Relaxed structures: Fd-3m ZnRh2O4(110) on Fm-3m ZrO2(110)

1 cell of ZnRh2O4(110) on 3 of ZrO2(110), with [1-10] along [1-1-2]; the film is strained by +3.5% and +3.5% in the plane and −3.0% along its normal. The learned potential PET-MAD placed the film on the substrate, for up to three pairs of terminations. DFT then relaxed up to 6 Å on each side of the interface, with the rest of the substrate held and the rest of the film rigid, and the same atoms of each slab alone.

The strained slab of Fd-3m ZnRh2O4(110) alone (64 O, 32 Rh and 16 Zn atoms), relaxed in r2SCAN+rVV10:
112
Lattice="3.5926 5.0807 0 -7.1852 5.0807 0 0 0 38.4" pbc="T T F"
Rh -1.287 2.673 7.436
O -2.836 3.744 7.729
O -0.992 6.251 7.845
O -0.38 3.772 9.015
Rh -2.025 5.107 8.993
O 1.549 6.502 9.013
Rh -0.255 7.604 8.992
O -3.612 6.29 9.134
O -1.9 8.709 9.136
Zn 1.286 4.645 9.418
Zn -5.244 5.447 9.563
O -2.812 3.728 10.38
O -1.225 6.415 10.385
Rh -2.909 7.607 10.44
Rh -1.131 2.538 10.45
O 0.579 1.329 10.577
O 2.569 3.734 10.57
Rh 1.567 2.535 11.927
O -0.18 3.653 11.912
Zn -3.831 4.447 11.927
Rh 3.364 5.076 11.928
Zn -0.208 5.694 11.939
O 1.727 6.349 11.912
O -3.885 6.496 11.921
O -2.188 8.895 11.924
O 0.569 1.34 13.264
O 2.566 3.733 13.263
Rh -1.127 2.533 13.369
Rh -2.926 7.616 13.367
O -2.821 3.731 13.472
O -1.229 6.421 13.472
O -0.392 3.79 14.826
Zn 1.539 4.464 14.826
Rh -2.023 5.076 14.825
Zn -5.59 5.687 14.826
O -3.658 6.36 14.825
O 1.522 6.513 14.826
Rh -0.231 7.618 14.826
O -1.985 8.717 14.824
O -2.823 3.733 16.18
O -1.227 6.421 16.18
Rh -1.13 2.535 16.283
Rh -2.924 7.614 16.285
O 0.567 1.34 16.388
O 2.568 3.731 16.389
Rh 1.565 2.537 17.742
O -0.189 3.637 17.74
Zn -3.85 4.464 17.742
Rh 3.366 5.076 17.742
Zn -0.201 5.687 17.742
O 1.731 6.36 17.741
O -3.867 6.513 17.742
O -2.188 8.871 17.742
O 0.569 1.34 19.096
O 2.566 3.733 19.096
Rh -1.127 2.533 19.201
Rh -2.926 7.616 19.199
O -2.821 3.731 19.305
O -1.229 6.421 19.304
O -0.392 3.79 20.658
Zn 1.539 4.464 20.658
Rh -2.023 5.076 20.658
Zn -5.59 5.687 20.658
O -3.658 6.36 20.657
O 1.522 6.513 20.659
Rh -0.231 7.618 20.658
O -1.985 8.717 20.656
O -2.823 3.733 22.012
O -1.227 6.421 22.012
Rh -1.13 2.535 22.115
Rh -2.924 7.614 22.117
O 0.567 1.34 22.22
O 2.568 3.731 22.221
Rh 1.565 2.537 23.574
O -0.189 3.637 23.572
Zn -3.85 4.464 23.574
Rh 3.366 5.076 23.574
Zn -0.201 5.687 23.574
O 1.731 6.36 23.573
O -3.867 6.513 23.575
O -2.188 8.871 23.574
O 0.569 1.34 24.928
O 2.566 3.733 24.928
Rh -1.127 2.533 25.034
Rh -2.926 7.616 25.031
O -2.821 3.731 25.137
O -1.229 6.421 25.136
O -0.396 3.809 26.475
Zn 1.567 4.438 26.478
Rh -2.025 5.079 26.479
Zn -5.606 5.699 26.462
O -3.656 6.37 26.502
O 1.508 6.499 26.477
Rh -0.232 7.615 26.48
O -1.993 8.721 26.502
O -2.829 3.74 27.847
O -1.212 6.406 27.839
O 0.564 1.336 28.02
Rh -1.117 2.524 27.959
O 2.579 3.726 28.048
Rh -2.92 7.614 27.969
Zn 0.16 5.433 28.865
Zn -4.066 4.612 29.039
O -0.109 3.621 29.281
O 1.779 6.289 29.28
Rh 1.537 2.513 29.424
Rh 3.373 5.107 29.424
O -3.826 6.496 29.435
O -2.168 8.845 29.433
O 0.747 1.207 30.585
O 2.576 3.723 30.694
Rh -3.065 7.703 30.943
